Relaxed structures: P21/c Sr2B2O5(100) on I-42d CuInS2(101)

1 cell of Sr2B2O5(100) on 2 of CuInS2(101), with [010] along [010]; the film is strained by +4.8% and +3.0% in the plane and −4.0% along its normal. The learned potential PET-MAD placed the film on the substrate, for up to three pairs of terminations. DFT then relaxed up to 6 Å on each side of the interface, with the rest of the substrate held and the rest of the film rigid, and the same atoms of each slab alone.

The interface (24 B, 20 Cu, 20 In, 60 O, 40 S and 24 Sr atoms), relaxed in r2SCAN+rVV10:
188
Lattice="5.4971 0 0 0 12.3887 0 0 0 60.48" pbc="T T F"
S 1.465 2.058 7.552
S 4.213 8.253 7.552
Cu 5.491 0.662 8.189
Cu 2.743 6.857 8.189
Cu 0.31 3.42 8.84
Cu 3.058 9.614 8.84
S 1.242 5.568 9.019
S 3.99 11.762 9.019
In 2.645 1.441 9.6
In 5.393 7.635 9.6
S 4.224 3.237 10.384
S 1.476 9.432 10.384
In 2.75 5.154 10.968
In 0.001 11.348 10.968
S 1.394 0.859 11.707
S 4.143 7.053 11.707
Cu 0.013 2.629 12.19
Cu 2.761 8.823 12.19
S 1.215 4.486 12.802
S 3.963 10.68 12.802
Cu 2.748 0.145 13.418
Cu 0 6.339 13.418
S 4.123 1.927 13.89
S 1.374 8.122 13.89
In 2.748 3.852 14.649
In 0 10.046 14.649
S 4.282 5.705 15.265
S 1.534 11.899 15.265
In 0 1.364 15.881
In 2.748 7.559 15.881
S 1.374 3.289 16.639
S 4.123 9.483 16.639
Cu 0 5.071 17.112
Cu 2.748 11.266 17.112
S 3.963 0.73 17.728
S 1.215 6.925 17.728
Cu 2.748 2.584 18.344
Cu 0 8.778 18.344
S 4.123 4.367 18.817
S 1.374 10.561 18.817
In 0 0.097 19.575
In 2.748 6.291 19.575
S 1.534 1.95 20.191
S 4.282 8.144 20.191
In 0 3.803 20.807
In 2.748 9.998 20.807
S 1.374 5.728 21.566
S 4.123 11.922 21.566
Cu 2.748 1.316 22.038
Cu 0 7.51 22.038
S 3.963 3.17 22.654
S 1.215 9.364 22.654
Cu 2.748 5.023 23.27
Cu 0 11.217 23.27
S 1.374 0.611 23.743
S 4.123 6.806 23.743
In 0 2.536 24.502
In 2.748 8.73 24.502
S 1.534 4.389 25.117
S 4.282 10.584 25.117
In 2.748 0.048 25.733
In 0 6.243 25.733
S 4.129 1.973 26.499
S 1.378 8.16 26.503
Cu 2.693 3.703 27.002
Cu 5.446 9.895 26.98
S 3.928 5.588 27.544
S 1.143 11.802 27.502
Cu 0.024 1.303 28.213
Cu 2.741 7.436 28.219
S 4.098 9.228 28.722
S 1.457 3 28.814
In 5.479 4.922 29.328
In 2.706 11.229 29.286
S 4.262 0.612 30.006
S 1.476 6.792 30.042
In 0.122 8.74 30.635
In 2.899 2.489 30.885
S 1.413 10.715 31.324
S 4.286 4.453 31.42
O 4.635 8.845 32.514
O 1.464 2.718 32.567
Sr 4.095 11.404 32.693
Sr 1.747 5.399 32.764
O 3.288 1.303 32.999
B 3.985 7.768 33.123
B 1.983 1.607 33.195
O 2.671 7.608 33.194
O 4.923 6.889 33.745
O 1.085 0.827 33.941
B 4.699 5.625 34.376
B 1.212 11.867 34.403
Sr 4.834 2.693 34.488
O 3.49 5.037 34.488
Sr 1.108 8.903 34.53
O 2.401 11.23 34.488
O 0.356 4.995 34.739
O 0.028 11.248 34.67
O 3.149 2.383 36.29
O 2.766 8.618 36.351
Sr 2.091 4.756 36.455
O 5.132 8.646 36.547
Sr 3.824 10.973 36.453
O 0.786 2.464 36.569
B 1.969 1.808 36.677
B 3.941 8.009 36.693
O 2.112 0.54 37.302
O 3.794 6.733 37.3
B 4.614 5.745 37.971
B 1.293 11.939 37.971
O 0.47 5.887 38.089
O 5.437 12.086 38.09
Sr 4.615 2.186 38.336
Sr 1.291 8.375 38.337
O 3.87 4.685 38.415
O 2.035 10.877 38.415
O 1.12 2.482 39.982
O 4.785 8.676 39.984
Sr 1.868 4.981 40.06
Sr 4.043 11.182 40.062
O 3.218 1.279 40.309
O 2.689 7.47 40.309
B 1.864 1.419 40.423
B 4.042 7.613 40.424
O 1.046 0.425 41.09
O 4.861 6.619 41.09
B 4.722 5.34 41.709
B 1.186 11.535 41.709
O 3.535 4.691 41.831
O 2.374 10.888 41.831
Sr 4.85 2.337 41.982
Sr 1.056 8.532 41.98
O 0.403 4.755 42.087
O 0.009 10.95 42.088
O 3.15 1.923 43.717
O 2.757 8.117 43.715
Sr 2.103 4.342 43.819
Sr 3.805 10.533 43.82
O 0.785 1.982 43.969
O 5.122 8.175 43.968
B 1.973 1.335 44.091
B 3.934 7.528 44.089
O 2.112 0.053 44.705
O 3.794 6.247 44.704
B 4.614 5.258 45.374
B 1.293 11.453 45.375
O 0.47 5.401 45.492
O 5.437 11.6 45.494
Sr 4.615 1.7 45.739
Sr 1.291 7.888 45.74
O 3.87 4.198 45.819
O 2.035 10.391 45.818
O 1.12 1.995 47.386
O 4.785 8.19 47.388
Sr 1.868 4.494 47.464
Sr 4.043 10.696 47.466
O 3.218 0.792 47.712
O 2.689 6.983 47.712
B 1.864 0.933 47.827
B 4.042 7.127 47.828
O 4.861 6.133 48.494
O 1.046 12.328 48.493
B 4.721 4.858 49.108
B 1.188 11.053 49.109
O 2.373 10.412 49.249
Sr 4.858 1.909 49.341
O 3.536 4.215 49.251
Sr 1.049 8.104 49.339
O 0.401 4.264 49.467
O 0.012 10.459 49.468
O 3.105 1.48 50.995
O 2.805 7.675 50.991
Sr 2.093 3.94 51.298
Sr 3.815 10.133 51.298
O 0.78 1.575 51.396
O 5.13 7.768 51.398
B 1.964 0.915 51.47
B 3.946 7.11 51.469
O 3.742 5.912 52.213
O 2.164 12.106 52.214
B 4.696 4.87 52.665
B 1.21 11.065 52.666
O 4.117 3.666 52.84
O 0.497 5.201 52.804
O 1.79 9.86 52.84
O 5.41 11.396 52.806
Sr 4.503 1.247 52.924
Sr 1.411 7.438 52.923

The strained slab of P21/c Sr2B2O5(100) alone (24 B, 60 O and 24 Sr atoms), relaxed in r2SCAN+rVV10:
108
Lattice="5.4971 0 0 0 12.3887 0 0 0 33.6" pbc="T T F"
Sr 1.755 5.421 6.77
Sr 4.151 11.616 6.772
O 3.254 1.46 6.905
O 1.384 3.009 6.854
O 2.65 7.655 6.904
O 4.52 9.204 6.854
B 1.957 1.802 7.049
B 3.946 7.997 7.048
O 0.999 0.773 7.51
O 4.906 6.969 7.507
B 4.71 5.761 8.231
B 1.195 11.954 8.234
O 3.527 5.098 8.307
O 2.378 11.292 8.308
Sr 4.842 2.734 8.408
Sr 1.061 8.928 8.409
O 0.359 5.192 8.698
O 0.048 11.386 8.701
O 3.148 2.408 10.228
O 2.753 8.602 10.229
Sr 2.107 4.767 10.357
Sr 3.796 10.961 10.36
O 0.783 2.461 10.456
O 5.119 8.654 10.456
B 1.97 1.816 10.59
B 3.931 8.009 10.59
O 2.109 0.539 11.202
O 3.791 6.733 11.201
B 4.611 5.744 11.871
B 1.29 11.939 11.871
O 0.467 5.887 11.989
O 5.434 12.086 11.991
Sr 4.612 2.185 12.236
Sr 1.288 8.374 12.237
O 3.867 4.684 12.316
O 2.032 10.877 12.315
O 1.117 2.481 13.883
O 4.782 8.676 13.884
Sr 1.865 4.98 13.961
Sr 4.04 11.182 13.963
O 3.215 1.278 14.209
O 2.686 7.469 14.209
B 1.861 1.419 14.324
B 4.039 7.613 14.325
O 1.043 0.425 14.99
O 4.857 6.619 14.991
B 4.72 5.339 15.61
B 1.183 11.534 15.61
O 3.532 4.69 15.731
O 2.371 10.887 15.731
Sr 4.847 2.337 15.883
Sr 1.053 8.531 15.88
O 0.4 4.754 15.987
O 0.006 10.949 15.989
O 3.147 1.923 17.618
O 2.754 8.116 17.616
Sr 2.1 4.341 17.719
Sr 3.802 10.532 17.72
O 0.782 1.982 17.87
O 5.12 8.174 17.869
B 1.97 1.334 17.991
B 3.931 7.527 17.989
O 2.109 0.053 18.606
O 3.791 6.246 18.604
B 4.611 5.258 19.275
B 1.29 11.452 19.275
O 0.467 5.4 19.393
O 5.434 11.599 19.394
Sr 4.612 1.699 19.64
Sr 1.288 7.887 19.641
O 3.867 4.198 19.719
O 2.032 10.39 19.719
O 1.117 1.994 21.286
O 4.782 8.189 21.288
Sr 1.865 4.493 21.364
Sr 4.04 10.695 21.366
O 3.215 0.792 21.613
O 2.686 6.983 21.613
B 1.861 0.932 21.727
B 4.039 7.126 21.728
O 4.857 6.132 22.394
O 1.043 12.327 22.393
B 4.718 4.857 23.009
B 1.185 11.053 23.009
O 2.37 10.412 23.15
Sr 4.855 1.909 23.241
O 3.533 4.215 23.152
Sr 1.046 8.103 23.24
O 0.398 4.263 23.367
O 0.009 10.459 23.368
O 3.102 1.479 24.896
O 2.802 7.675 24.891
Sr 2.09 3.94 25.198
Sr 3.812 10.132 25.198
O 0.777 1.575 25.297
O 5.127 7.768 25.298
B 1.961 0.915 25.371
B 3.943 7.109 25.369
O 3.739 5.911 26.113
O 2.161 12.105 26.115
B 4.694 4.87 26.565
B 1.207 11.064 26.567
O 4.114 3.665 26.74
O 0.494 5.2 26.705
O 1.787 9.86 26.741
O 5.407 11.395 26.706
Sr 4.5 1.246 26.825
Sr 1.408 7.437 26.824

The interface (24 B, 20 Cu, 20 In, 60 O, 40 S and 24 Sr atoms), relaxed in r2SCAN+rVV10:
188
Lattice="5.4971 0 0 0 12.3887 0 0 0 60.48" pbc="T T F"
S 1.353 5.666 7.498
S 4.101 11.86 7.498
S 4.359 3.288 8.698
S 1.611 9.483 8.698
In 3.139 1.217 8.782
In 0.39 7.411 8.782
In 2.766 5.019 9.363
In 0.017 11.214 9.363
S 1.266 0.827 10.28
S 4.014 7.021 10.28
Cu 5.394 2.672 10.638
Cu 2.646 8.867 10.638
S 1.237 4.461 11.282
S 3.985 10.655 11.282
Cu 2.767 0.115 11.884
Cu 0.018 6.309 11.884
S 4.109 1.922 12.394
S 1.361 8.117 12.394
In 2.748 3.852 13.142
In 0 10.046 13.142
S 4.282 5.705 13.757
S 1.534 11.899 13.757
In 0 1.364 14.373
In 2.748 7.559 14.373
S 1.374 3.289 15.132
S 4.123 9.483 15.132
Cu 0 5.071 15.605
Cu 2.748 11.266 15.605
S 3.963 0.73 16.221
S 1.215 6.925 16.221
Cu 2.748 2.584 16.836
Cu 0 8.778 16.836
S 4.123 4.367 17.309
S 1.374 10.561 17.309
In 0 0.097 18.068
In 2.748 6.291 18.068
S 1.534 1.95 18.684
S 4.282 8.144 18.684
In 0 3.803 19.3
In 2.748 9.998 19.3
S 1.374 5.728 20.058
S 4.123 11.922 20.058
Cu 2.748 1.316 20.531
Cu 0 7.51 20.531
S 3.963 3.17 21.147
S 1.215 9.364 21.147
Cu 2.748 5.023 21.763
Cu 0 11.217 21.763
S 1.374 0.611 22.236
S 4.123 6.806 22.236
In 0 2.536 22.994
In 2.748 8.73 22.994
S 1.534 4.389 23.61
S 4.282 10.584 23.61
In 2.748 0.048 24.226
In 0 6.243 24.226
S 4.123 1.972 24.985
S 1.374 8.167 24.985
Cu 2.748 3.755 25.457
Cu 0 9.95 25.457
S 3.963 5.609 26.073
S 1.215 11.803 26.073
Cu 5.481 1.259 26.708
Cu 2.752 7.469 26.7
S 1.388 3.026 27.152
S 4.15 9.234 27.169
In 0.039 4.96 27.871
In 2.755 11.135 27.896
S 4.236 0.639 28.541
S 1.489 6.869 28.53
In 2.662 2.497 29.224
In 5.406 8.702 29.26
S 4.123 4.441 29.832
Cu 0.407 0.16 29.92
Cu 3.147 6.457 29.925
S 1.441 10.564 29.92
S 1.355 1.745 31.154
S 4.178 7.921 31.225
Cu 5.317 3.28 31.274
Cu 2.919 9.698 31.414
Sr 3.802 0.848 32.845
O 4.239 3.279 32.935
Sr 1.403 6.984 32.855
O 2.954 10.976 33.023
O 2.321 4.748 33.103
O 1.157 9.416 33.073
B 3.623 4.477 33.233
B 1.651 10.644 33.316
O 4.566 5.421 33.766
O 0.737 11.589 33.854
B 0.908 0.486 34.44
B 4.368 6.668 34.423
O 2.107 1.107 34.529
O 3.177 7.301 34.495
Sr 0.778 3.471 34.607
Sr 4.545 9.618 34.584
O 5.244 1.101 34.788
O 0.026 7.252 34.847
O 2.465 3.784 36.392
O 2.851 9.997 36.365
Sr 3.52 1.423 36.526
Sr 1.792 7.623 36.51
O 4.827 3.735 36.626
O 0.488 9.925 36.624
B 1.673 10.578 36.746
B 3.64 4.382 36.757
O 3.496 5.657 37.362
O 1.814 11.85 37.364
B 0.994 0.451 38.033
B 4.316 6.645 38.033
O 5.139 0.304 38.152
O 0.172 6.503 38.151
Sr 0.992 4.015 38.399
Sr 4.317 10.204 38.398
O 1.737 1.512 38.477
O 3.571 7.705 38.478
O 4.487 3.714 40.046
O 0.822 9.909 40.044
Sr 3.744 1.208 40.124
Sr 1.569 7.409 40.122
O 2.391 4.92 40.371
O 2.919 11.111 40.371
B 3.744 4.777 40.486
B 1.565 10.971 40.486
O 4.562 5.771 41.153
O 0.748 11.965 41.152
B 0.887 0.855 41.772
B 4.424 7.05 41.771
O 2.075 1.502 41.893
O 3.237 7.699 41.893
Sr 0.757 3.858 42.042
Sr 4.552 10.053 42.045
O 0.104 7.635 42.149
O 5.207 1.44 42.15
O 2.459 4.273 43.777
O 2.851 10.467 43.779
Sr 3.507 1.857 43.882
Sr 1.804 8.048 43.881
O 4.824 4.215 44.031
O 0.486 10.408 44.032
B 3.635 4.862 44.151
B 1.675 11.055 44.153
O 3.496 6.143 44.766
O 1.814 12.336 44.767
B 0.994 0.937 45.437
B 4.316 7.131 45.436
O 5.139 0.79 45.556
O 0.172 6.989 45.554
Sr 0.992 4.502 45.803
Sr 4.317 10.691 45.801
O 1.737 1.999 45.881
O 3.571 8.192 45.881
O 4.487 4.2 47.45
O 0.822 10.395 47.448
Sr 3.744 1.694 47.528
Sr 1.569 7.896 47.526
O 2.391 5.407 47.774
O 2.919 11.598 47.774
B 3.744 5.263 47.89
B 1.565 11.457 47.889
O 0.748 0.062 48.555
O 4.562 6.257 48.556
B 0.89 1.337 49.171
B 4.422 7.532 49.171
O 2.075 1.978 49.311
O 3.237 8.175 49.313
Sr 0.751 4.286 49.402
Sr 4.559 10.481 49.403
O 5.21 1.931 49.53
O 0.102 8.126 49.529
O 2.507 4.715 51.053
O 2.807 10.91 51.057
Sr 3.517 2.257 51.36
Sr 1.794 8.45 51.36
O 4.831 4.622 51.46
B 3.647 5.28 51.531
O 0.482 10.814 51.458
B 1.665 11.475 51.533
O 1.866 0.284 52.276
O 3.444 6.478 52.275
B 0.912 1.325 52.729
B 4.398 7.519 52.727
O 5.111 0.994 52.868
O 1.492 2.53 52.902
O 0.199 7.189 52.866
O 3.819 8.724 52.902
Sr 1.112 4.952 52.986
Sr 4.204 11.143 52.987
